Relaxed structures from a DFT study of Si(nPr)Cl3 adsorbed on bare Mo(110)

They can include metastable forms and reference structures, such as a clean host or a free molecule. Learned potentials proposed many of the starting structures, and made any amorphous part.

A slab (C3Cl3H7Mo64Si), relaxed in r2SCAN+rVV10 with the first 32 atoms held:
78
Lattice="10.8912 0 0 -3.6304 10.2683 0 0 0 28" pbc="T T F"
Mo 0.908 1.284 5
Mo 3.63 1.284 5
Mo 6.353 1.284 5
Mo 9.076 1.284 5
Mo 0 3.851 5
Mo 2.723 3.851 5
Mo 5.446 3.851 5
Mo 8.168 3.851 5
Mo -0.908 6.418 5
Mo 1.815 6.418 5
Mo 4.538 6.418 5
Mo 7.261 6.418 5
Mo -1.815 8.985 5
Mo 0.908 8.985 5
Mo 3.63 8.985 5
Mo 6.353 8.985 5
Mo 0 0 7.223
Mo 2.723 0 7.223
Mo 5.446 0 7.223
Mo 8.168 0 7.223
Mo -0.908 2.567 7.223
Mo 1.815 2.567 7.223
Mo 4.538 2.567 7.223
Mo 7.261 2.567 7.223
Mo -1.815 5.134 7.223
Mo 0.908 5.134 7.223
Mo 3.63 5.134 7.223
Mo 6.353 5.134 7.223
Mo -2.723 7.701 7.223
Mo 0 7.701 7.223
Mo 2.723 7.701 7.223
Mo 5.446 7.701 7.223
Mo 6.354 1.281 9.446
Mo 8.17 3.85 9.446
Mo -0.91 6.42 9.444
Mo 0.908 8.984 9.448
Mo 0.909 1.286 9.457
Mo 3.623 1.29 9.462
Mo 9.076 1.284 9.456
Mo 0.007 3.844 9.457
Mo 2.721 3.853 9.459
Mo 5.438 3.854 9.46
Mo 1.823 6.411 9.458
Mo 4.536 6.416 9.456
Mo 7.26 6.417 9.456
Mo -1.815 8.986 9.454
Mo 3.63 8.985 9.456
Mo 6.352 8.985 9.46
Mo 8.163 0.001 11.592
Mo 4.563 2.548 11.559
Mo 7.265 2.567 11.588
Mo 9.965 2.565 11.576
Mo -1.816 5.134 11.584
Mo 0.891 5.146 11.562
Mo 6.377 5.138 11.569
Mo -2.722 7.7 11.589
Mo -0.004 7.705 11.586
Mo 2.721 7.714 11.578
Mo 5.451 7.712 11.587
Mo -0.908 10.251 11.573
Mo 1.817 10.263 11.589
Mo 7.254 10.256 11.585
Mo 1.806 2.563 11.657
Mo 3.63 5.145 11.658
H 0.36 5.344 14.166
Cl 3.962 5.003 14.338
Cl 1.831 2.405 14.382
H -0.552 7.713 14.514
H 1.908 7.225 14.691
Si 2.253 4.246 15.246
C 0.837 5.416 15.159
C 1.209 6.872 15.46
C -0.021 7.769 15.472
H 0.255 8.812 15.636
H 0.089 5.041 15.87
H -0.724 7.469 16.253
H 1.735 6.939 16.417
Cl 2.783 3.867 17.177

A slab (C3Cl3H7Mo64Si), relaxed in r2SCAN+rVV10 with the first 32 atoms held:
78
Lattice="10.8912 0 0 -3.6304 10.2683 0 0 0 28" pbc="T T F"
Mo 0.908 1.284 5
Mo 3.63 1.284 5
Mo 6.353 1.284 5
Mo 9.076 1.284 5
Mo 0 3.851 5
Mo 2.723 3.851 5
Mo 5.446 3.851 5
Mo 8.168 3.851 5
Mo -0.908 6.418 5
Mo 1.815 6.418 5
Mo 4.538 6.418 5
Mo 7.261 6.418 5
Mo -1.815 8.985 5
Mo 0.908 8.985 5
Mo 3.63 8.985 5
Mo 6.353 8.985 5
Mo 0 0 7.223
Mo 2.723 0 7.223
Mo 5.446 0 7.223
Mo 8.168 0 7.223
Mo -0.908 2.567 7.223
Mo 1.815 2.567 7.223
Mo 4.538 2.567 7.223
Mo 7.261 2.567 7.223
Mo -1.815 5.134 7.223
Mo 0.908 5.134 7.223
Mo 3.63 5.134 7.223
Mo 6.353 5.134 7.223
Mo -2.723 7.701 7.223
Mo 0 7.701 7.223
Mo 2.723 7.701 7.223
Mo 5.446 7.701 7.223
Mo 3.63 1.284 9.449
Mo 5.444 3.85 9.45
Mo 8.168 3.85 9.45
Mo 7.264 6.416 9.45
Mo 0.906 8.984 9.449
Mo 0.908 1.281 9.457
Mo 6.359 1.28 9.452
Mo 9.084 1.274 9.465
Mo -0.004 3.847 9.46
Mo 2.72 3.849 9.462
Mo -0.904 6.416 9.451
Mo 1.818 6.42 9.46
Mo 4.541 6.419 9.455
Mo -1.824 8.99 9.456
Mo 3.629 8.986 9.453
Mo 6.344 8.993 9.464
Mo 2.736 0.002 11.572
Mo -0.901 2.588 11.57
Mo 1.827 2.576 11.587
Mo 4.539 2.568 11.588
Mo 7.252 2.59 11.568
Mo -1.812 5.138 11.593
Mo 0.905 5.139 11.596
Mo 3.633 5.129 11.596
Mo 6.357 5.13 11.583
Mo -2.71 7.682 11.565
Mo -0.001 7.697 11.591
Mo 2.709 7.691 11.579
Mo 5.44 7.683 11.573
Mo 1.792 10.267 11.568
Mo 4.525 10.261 11.642
Mo -3.622 10.265 11.661
H 5.837 7.339 14.104
Cl 7.798 0.298 14.331
Cl -3.422 10.23 14.405
H 4.35 5.259 14.472
H 3.406 7.593 14.566
C 5.493 7.689 15.094
Si 5.708 9.512 15.235
C 3.975 5.694 15.407
C 4.06 7.212 15.361
H 2.945 5.36 15.541
H 6.194 7.245 15.812
H 4.58 5.287 16.222
H 3.687 7.638 16.299
Cl 5.712 10.081 17.191

A slab (C3Cl3H7Mo64Si), relaxed in r2SCAN+rVV10 with the first 32 atoms held:
78
Lattice="10.8912 0 0 -3.6304 10.2683 0 0 0 28" pbc="T T F"
Mo 0.908 1.284 5
Mo 3.63 1.284 5
Mo 6.353 1.284 5
Mo 9.076 1.284 5
Mo 0 3.851 5
Mo 2.723 3.851 5
Mo 5.446 3.851 5
Mo 8.168 3.851 5
Mo -0.908 6.418 5
Mo 1.815 6.418 5
Mo 4.538 6.418 5
Mo 7.261 6.418 5
Mo -1.815 8.985 5
Mo 0.908 8.985 5
Mo 3.63 8.985 5
Mo 6.353 8.985 5
Mo 0 0 7.223
Mo 2.723 0 7.223
Mo 5.446 0 7.223
Mo 8.168 0 7.223
Mo -0.908 2.567 7.223
Mo 1.815 2.567 7.223
Mo 4.538 2.567 7.223
Mo 7.261 2.567 7.223
Mo -1.815 5.134 7.223
Mo 0.908 5.134 7.223
Mo 3.63 5.134 7.223
Mo 6.353 5.134 7.223
Mo -2.723 7.701 7.223
Mo 0 7.701 7.223
Mo 2.723 7.701 7.223
Mo 5.446 7.701 7.223
Mo 9.077 1.282 9.448
Mo 2.722 3.85 9.45
Mo 1.818 6.417 9.45
Mo 6.352 8.984 9.448
Mo 0.915 1.28 9.453
Mo 3.637 1.273 9.465
Mo 6.355 1.282 9.456
Mo 5.442 3.849 9.457
Mo 8.166 3.848 9.46
Mo -0.001 3.852 9.453
Mo -0.906 6.418 9.454
Mo 4.54 6.417 9.451
Mo 7.264 6.42 9.46
Mo -1.816 8.986 9.455
Mo 0.901 8.993 9.462
Mo 3.621 8.988 9.458
Mo 5.469 0.016 11.648
Mo 8.189 0.002 11.575
Mo -0.905 2.569 11.592
Mo 1.81 2.584 11.574
Mo 4.538 2.595 11.571
Mo 7.279 2.585 11.574
Mo -1.812 5.133 11.596
Mo 0.906 5.126 11.582
Mo 3.633 5.134 11.585
Mo 6.352 5.14 11.597
Mo -0.01 7.679 11.569
Mo 2.729 7.684 11.578
Mo 5.448 7.7 11.587
Mo 8.155 7.688 11.582
Mo -0.926 10.255 11.646
Mo 7.239 10.267 11.57
H 0.115 7.46 14.238
H 2.623 7.716 14.183
Cl 5.684 0.366 14.331
Cl 2.394 0.063 14.391
H 2.086 6.195 14.856
C 2.12 7.27 15.058
C 0.68 7.786 15.127
Si 0.502 9.619 15.268
H 0.153 7.356 15.988
H 3.948 7.116 16.194
C 2.952 7.548 16.3
H 3.077 8.619 16.476
H 2.488 7.117 17.19
Cl 0.469 10.263 17.201

A slab (C3Cl3H7Mo64Si), relaxed in r2SCAN+rVV10 with the first 32 atoms held:
78
Lattice="10.8912 0 0 -3.6304 10.2683 0 0 0 28" pbc="T T F"
Mo 0.908 1.284 5
Mo 3.63 1.284 5
Mo 6.353 1.284 5
Mo 9.076 1.284 5
Mo 0 3.851 5
Mo 2.723 3.851 5
Mo 5.446 3.851 5
Mo 8.168 3.851 5
Mo -0.908 6.418 5
Mo 1.815 6.418 5
Mo 4.538 6.418 5
Mo 7.261 6.418 5
Mo -1.815 8.985 5
Mo 0.908 8.985 5
Mo 3.63 8.985 5
Mo 6.353 8.985 5
Mo 0 0 7.223
Mo 2.723 0 7.223
Mo 5.446 0 7.223
Mo 8.168 0 7.223
Mo -0.908 2.567 7.223
Mo 1.815 2.567 7.223
Mo 4.538 2.567 7.223
Mo 7.261 2.567 7.223
Mo -1.815 5.134 7.223
Mo 0.908 5.134 7.223
Mo 3.63 5.134 7.223
Mo 6.353 5.134 7.223
Mo -2.723 7.701 7.223
Mo 0 7.701 7.223
Mo 2.723 7.701 7.223
Mo 5.446 7.701 7.223
Mo 0.906 1.284 9.423
Mo 6.348 1.263 9.407
Mo 2.709 3.826 9.431
Mo -0.89 6.427 9.415
Mo 4.54 6.417 9.431
Mo 0.928 8.977 9.446
Mo 6.369 9.011 9.43
Mo 3.628 1.278 9.461
Mo 9.07 1.29 9.469
Mo 5.438 3.85 9.484
Mo -0.015 3.852 9.46
Mo 8.146 3.86 9.46
Mo 1.822 6.41 9.467
Mo 7.263 6.413 9.475
Mo -1.806 8.989 9.452
Mo 3.651 8.985 9.469
Mo 8.087 0.092 11.623
Mo 4.615 2.479 11.607
Mo -0.816 2.554 11.569
Mo 1.778 2.587 11.586
Mo 7.236 2.571 11.623
Mo 9.06 5.14 11.638
Mo 0.815 5.186 11.581
Mo -2.641 7.657 11.569
Mo 0.02 7.691 11.593
Mo -3.592 10.242 11.584
Mo -0.914 10.234 11.565
Mo 1.837 10.232 11.576
Mo 3.576 5.066 11.669
Mo 6.275 5.231 11.718
Mo 2.728 7.651 11.663
Mo 5.509 7.753 11.652
Si 4.462 6.471 13.44
Cl 3.227 3.291 13.516
Cl 7.709 4.152 13.537
Cl 5.851 9.532 13.519
C 4.493 6.581 15.32
H 6.617 6.947 15.472
H 4.148 7.591 15.575
H 6.16 5.28 15.733
H 3.741 5.888 15.714
C 5.863 6.311 15.947
C 5.862 6.546 17.452
H 5.602 7.581 17.684
H 5.132 5.901 17.947
H 6.842 6.34 17.886

A slab (C3Cl3H7Mo64Si), relaxed in r2SCAN+rVV10 with the first 32 atoms held:
78
Lattice="10.8912 0 0 -3.6304 10.2683 0 0 0 28" pbc="T T F"
Mo 0.908 1.284 5
Mo 3.63 1.284 5
Mo 6.353 1.284 5
Mo 9.076 1.284 5
Mo 0 3.851 5
Mo 2.723 3.851 5
Mo 5.446 3.851 5
Mo 8.168 3.851 5
Mo -0.908 6.418 5
Mo 1.815 6.418 5
Mo 4.538 6.418 5
Mo 7.261 6.418 5
Mo -1.815 8.985 5
Mo 0.908 8.985 5
Mo 3.63 8.985 5
Mo 6.353 8.985 5
Mo 0 0 7.223
Mo 2.723 0 7.223
Mo 5.446 0 7.223
Mo 8.168 0 7.223
Mo -0.908 2.567 7.223
Mo 1.815 2.567 7.223
Mo 4.538 2.567 7.223
Mo 7.261 2.567 7.223
Mo -1.815 5.134 7.223
Mo 0.908 5.134 7.223
Mo 3.63 5.134 7.223
Mo 6.353 5.134 7.223
Mo -2.723 7.701 7.223
Mo 0 7.701 7.223
Mo 2.723 7.701 7.223
Mo 5.446 7.701 7.223
Mo 3.625 1.283 9.433
Mo 6.359 1.259 9.449
Mo 9.068 1.282 9.434
Mo 2.691 3.834 9.421
Mo 5.452 3.84 9.447
Mo -0.886 6.429 9.432
Mo 1.811 6.421 9.438
Mo 4.535 6.411 9.448
Mo -1.807 8.989 9.442
Mo 6.365 9.014 9.415
Mo 0.899 1.293 9.46
Mo -0.008 3.855 9.475
Mo 8.158 3.851 9.469
Mo 7.275 6.408 9.453
Mo 0.929 8.974 9.48
Mo 3.631 8.988 9.485
Mo 3.608 5.098 11.549
Mo 5.363 0.054 11.607
Mo -0.871 2.534 11.61
Mo 1.885 2.521 11.62
Mo 4.535 2.569 11.563
Mo 7.294 2.596 11.587
Mo 0.84 5.163 11.625
Mo 9.019 5.176 11.614
Mo -2.707 7.699 11.579
Mo 0.01 7.661 11.58
Mo 5.528 7.721 11.57
Mo 4.563 10.236 11.637
Mo -0.912 10.267 11.575
Mo 7.235 10.251 11.57
Mo 2.808 7.656 11.744
Mo 6.273 5.178 11.753
Si 4.573 6.381 13.418
Cl 0.596 3.443 13.546
Cl 7.696 4.177 13.575
Cl 2.984 9.55 13.568
H 2.257 6.19 15.313
C 4.408 6.375 15.296
H 3.098 4.66 15.374
H 4.439 7.413 15.646
H 5.288 5.873 15.713
C 3.12 5.685 15.76
C 2.986 5.672 17.277
H 2.063 5.178 17.588
H 3.823 5.144 17.739
H 2.974 6.689 17.677

A slab (C3Cl3H7Mo64Si), relaxed in rev-vdW-DF2 with the first 32 atoms held:
78
Lattice="10.9054 0 0 -3.6351 10.2817 0 0 0 28.0364" pbc="T T F"
Mo 0.909 1.286 5.007
Mo 3.635 1.286 5.007
Mo 6.361 1.286 5.007
Mo 9.088 1.286 5.007
Mo 0 3.856 5.007
Mo 2.727 3.856 5.007
Mo 5.453 3.856 5.007
Mo 8.179 3.856 5.007
Mo -0.909 6.426 5.007
Mo 1.817 6.426 5.007
Mo 4.544 6.426 5.007
Mo 7.27 6.426 5.007
Mo -1.817 8.997 5.007
Mo 0.909 8.997 5.007
Mo 3.635 8.997 5.007
Mo 6.361 8.997 5.007
Mo 0 0 7.232
Mo 2.727 0 7.232
Mo 5.453 0 7.232
Mo 8.179 0 7.232
Mo -0.909 2.57 7.232
Mo 1.817 2.57 7.232
Mo 4.544 2.57 7.232
Mo 7.27 2.57 7.232
Mo -1.817 5.141 7.232
Mo 0.909 5.141 7.232
Mo 3.635 5.141 7.232
Mo 6.361 5.141 7.232
Mo -2.727 7.711 7.232
Mo 0 7.711 7.232
Mo 2.727 7.711 7.232
Mo 5.453 7.711 7.232
Mo 0.911 1.288 9.467
Mo 3.627 1.292 9.473
Mo 6.363 1.283 9.457
Mo 9.088 1.285 9.466
Mo 0.007 3.849 9.467
Mo 2.724 3.858 9.468
Mo 5.445 3.861 9.47
Mo 8.181 3.855 9.457
Mo -0.911 6.428 9.454
Mo 1.827 6.42 9.468
Mo 4.541 6.424 9.467
Mo 7.27 6.426 9.466
Mo -1.818 8.997 9.465
Mo 0.91 8.996 9.458
Mo 3.635 8.997 9.466
Mo 6.361 8.997 9.47
Mo 8.174 0.001 11.605
Mo 4.567 2.553 11.57
Mo 7.275 2.57 11.601
Mo 9.979 2.568 11.589
Mo -1.817 5.142 11.598
Mo 6.385 5.147 11.582
Mo 0.893 5.152 11.573
Mo -2.725 7.71 11.603
Mo -0.004 7.715 11.598
Mo 2.725 7.724 11.591
Mo 5.459 7.722 11.602
Mo -0.909 10.264 11.587
Mo 1.82 10.276 11.602
Mo 7.263 10.27 11.601
Mo 1.809 2.568 11.672
Mo 3.633 5.153 11.672
H 0.341 5.345 14.2
Cl 3.964 5.038 14.338
Cl 1.844 2.394 14.381
H -0.617 7.721 14.607
H 1.857 7.253 14.746
C 0.815 5.413 15.203
Si 2.255 4.251 15.267
C 1.169 6.873 15.524
C -0.077 7.755 15.57
H 0.188 8.804 15.764
H 0.069 5.012 15.916
H -0.775 7.422 16.354
H 1.712 6.935 16.483
Cl 2.817 3.853 17.201

A slab (C3Cl3H7Mo64Si), relaxed in vdW-DF2 with the first 32 atoms held:
78
Lattice="11.1831 0 0 -3.7277 10.5435 0 0 0 28.7504" pbc="T T F"
Mo 0.932 1.318 5.134
Mo 3.727 1.318 5.134
Mo 6.523 1.318 5.134
Mo 9.319 1.318 5.134
Mo 0 3.954 5.134
Mo 2.796 3.954 5.134
Mo 5.592 3.954 5.134
Mo 8.387 3.954 5.134
Mo -0.932 6.59 5.134
Mo 1.864 6.59 5.134
Mo 4.66 6.59 5.134
Mo 7.456 6.59 5.134
Mo -1.864 9.226 5.134
Mo 0.932 9.226 5.134
Mo 3.727 9.226 5.134
Mo 6.523 9.226 5.134
Mo 0 0 7.417
Mo 2.796 0 7.417
Mo 5.592 0 7.417
Mo 8.387 0 7.417
Mo -0.932 2.636 7.417
Mo 1.864 2.636 7.417
Mo 4.66 2.636 7.417
Mo 7.456 2.636 7.417
Mo -1.864 5.272 7.417
Mo 0.932 5.272 7.417
Mo 3.727 5.272 7.417
Mo 6.523 5.272 7.417
Mo -2.796 7.907 7.417
Mo 0 7.907 7.417
Mo 2.796 7.907 7.417
Mo 5.592 7.907 7.417
Mo 0.935 1.324 9.716
Mo 3.727 1.319 9.712
Mo 6.525 1.317 9.706
Mo 9.32 1.317 9.711
Mo 0 3.952 9.708
Mo 2.797 3.955 9.717
Mo 5.587 3.957 9.713
Mo 8.388 3.953 9.705
Mo -0.935 6.593 9.703
Mo 1.87 6.587 9.71
Mo 4.656 6.585 9.716
Mo 7.455 6.59 9.71
Mo -1.865 9.227 9.71
Mo 0.931 9.226 9.706
Mo 3.728 9.227 9.71
Mo 6.522 9.225 9.714
Mo 8.386 0.002 11.901
Mo 1.859 2.631 11.917
Mo 4.67 2.623 11.879
Mo 7.458 2.635 11.899
Mo 10.242 2.635 11.893
Mo -1.864 5.273 11.898
Mo 0.916 5.277 11.869
Mo 3.728 5.276 11.945
Mo 6.539 5.276 11.885
Mo -2.794 7.908 11.898
Mo -0.004 7.911 11.895
Mo 2.793 7.921 11.886
Mo 5.597 7.917 11.898
Mo -0.933 10.536 11.892
Mo 1.865 10.541 11.901
Mo 7.453 10.54 11.902
H 0.449 5.531 14.899
Cl 3.967 5.317 15.061
H -0.699 7.888 15.111
Cl 1.938 2.634 15.443
H 1.779 7.568 15.506
C 0.814 5.666 15.926
Si 2.314 4.567 16.136
C -0.261 7.983 16.11
C 1.046 7.171 16.217
H -0.076 9.043 16.294
H 0.038 5.259 16.585
H -1.001 7.633 16.834
H 1.475 7.297 17.216
Cl 2.902 4.45 18.122

A slab (C3Cl3H7Mo64Si), relaxed in rev-vdW-DF2 with the first 32 atoms held:
78
Lattice="10.9054 0 0 -3.6351 10.2817 0 0 0 28.0364" pbc="T T F"
Mo 0.909 1.286 5.007
Mo 3.635 1.286 5.007
Mo 6.361 1.286 5.007
Mo 9.088 1.286 5.007
Mo 0 3.856 5.007
Mo 2.727 3.856 5.007
Mo 5.453 3.856 5.007
Mo 8.179 3.856 5.007
Mo -0.909 6.426 5.007
Mo 1.817 6.426 5.007
Mo 4.544 6.426 5.007
Mo 7.27 6.426 5.007
Mo -1.817 8.997 5.007
Mo 0.909 8.997 5.007
Mo 3.635 8.997 5.007
Mo 6.361 8.997 5.007
Mo 0 0 7.232
Mo 2.727 0 7.232
Mo 5.453 0 7.232
Mo 8.179 0 7.232
Mo -0.909 2.57 7.232
Mo 1.817 2.57 7.232
Mo 4.544 2.57 7.232
Mo 7.27 2.57 7.232
Mo -1.817 5.141 7.232
Mo 0.909 5.141 7.232
Mo 3.635 5.141 7.232
Mo 6.361 5.141 7.232
Mo -2.727 7.711 7.232
Mo 0 7.711 7.232
Mo 2.727 7.711 7.232
Mo 5.453 7.711 7.232
Mo 3.631 1.285 9.445
Mo 9.078 1.283 9.444
Mo 2.693 3.838 9.43
Mo -0.886 6.437 9.445
Mo 1.815 6.431 9.449
Mo 6.374 9.028 9.424
Mo 0.901 1.294 9.472
Mo 6.369 1.262 9.461
Mo 5.461 3.847 9.461
Mo -0.008 3.861 9.482
Mo 8.169 3.856 9.477
Mo 4.54 6.42 9.459
Mo 7.284 6.415 9.466
Mo -1.81 8.998 9.454
Mo 0.93 8.984 9.491
Mo 3.634 8.999 9.495
Mo 5.368 0.058 11.623
Mo -0.87 2.542 11.613
Mo 1.895 2.518 11.637
Mo 4.539 2.57 11.581
Mo 7.305 2.6 11.602
Mo 3.607 5.1 11.559
Mo 0.84 5.163 11.636
Mo 9.027 5.181 11.625
Mo -2.709 7.714 11.594
Mo 0.014 7.671 11.598
Mo 5.536 7.735 11.581
Mo -0.914 10.278 11.594
Mo 7.248 10.263 11.586
Mo 4.57 10.248 11.65
Mo 6.277 5.188 11.761
Mo 2.807 7.676 11.753
Si 4.567 6.395 13.436
Cl 0.608 3.441 13.563
Cl 7.678 4.197 13.595
Cl 2.985 9.562 13.585
C 4.426 6.405 15.326
H 2.274 6.14 15.369
H 3.182 4.635 15.465
H 5.339 5.939 15.736
H 4.427 7.459 15.659
C 3.168 5.679 15.824
C 3.045 5.703 17.347
H 2.14 5.174 17.681
H 2.99 6.737 17.721
H 3.913 5.221 17.822

A slab (C3Cl3H7Mo64Si), relaxed in vdW-DF2 with the first 32 atoms held:
78
Lattice="11.1831 0 0 -3.7277 10.5435 0 0 0 28.7504" pbc="T T F"
Mo 0.932 1.318 5.134
Mo 3.727 1.318 5.134
Mo 6.523 1.318 5.134
Mo 9.319 1.318 5.134
Mo 0 3.954 5.134
Mo 2.796 3.954 5.134
Mo 5.592 3.954 5.134
Mo 8.387 3.954 5.134
Mo -0.932 6.59 5.134
Mo 1.864 6.59 5.134
Mo 4.66 6.59 5.134
Mo 7.456 6.59 5.134
Mo -1.864 9.226 5.134
Mo 0.932 9.226 5.134
Mo 3.727 9.226 5.134
Mo 6.523 9.226 5.134
Mo 0 0 7.417
Mo 2.796 0 7.417
Mo 5.592 0 7.417
Mo 8.387 0 7.417
Mo -0.932 2.636 7.417
Mo 1.864 2.636 7.417
Mo 4.66 2.636 7.417
Mo 7.456 2.636 7.417
Mo -1.864 5.272 7.417
Mo 0.932 5.272 7.417
Mo 3.727 5.272 7.417
Mo 6.523 5.272 7.417
Mo -2.796 7.907 7.417
Mo 0 7.907 7.417
Mo 2.796 7.907 7.417
Mo 5.592 7.907 7.417
Mo 0.927 1.328 9.715
Mo 3.724 1.317 9.684
Mo 6.534 1.294 9.713
Mo 9.311 1.316 9.691
Mo 2.759 3.934 9.673
Mo 5.599 3.946 9.703
Mo -0.01 3.957 9.733
Mo 8.372 3.959 9.729
Mo -0.911 6.601 9.686
Mo 1.859 6.593 9.697
Mo 4.658 6.582 9.705
Mo 7.468 6.581 9.709
Mo -1.855 9.229 9.698
Mo 0.956 9.216 9.737
Mo 3.729 9.229 9.746
Mo 6.537 9.259 9.663
Mo 5.488 0.065 11.928
Mo -0.903 2.601 11.905
Mo 1.959 2.574 11.936
Mo 4.648 2.631 11.867
Mo 7.503 2.665 11.889
Mo 3.706 5.242 11.86
Mo 0.845 5.311 11.932
Mo 9.259 5.323 11.924
Mo -2.776 7.911 11.883
Mo 0.021 7.859 11.892
Mo 5.677 7.929 11.89
Mo -0.934 10.541 11.891
Mo 4.7 10.499 11.948
Mo 7.418 10.523 11.876
Mo 6.423 5.32 12.073
Mo 2.88 7.848 12.051
Si 4.679 6.562 13.766
Cl 0.66 3.519 13.951
Cl 7.866 4.319 14
Cl 3.048 9.87 13.986
C 4.563 6.574 15.679
H 2.393 6.503 15.816
H 3.154 4.925 15.861
H 4.662 7.614 16.012
H 5.433 6.029 16.065
C 3.251 5.955 16.222
C 3.188 5.968 17.762
H 2.253 5.527 18.119
H 3.248 6.989 18.147
H 4.016 5.398 18.192
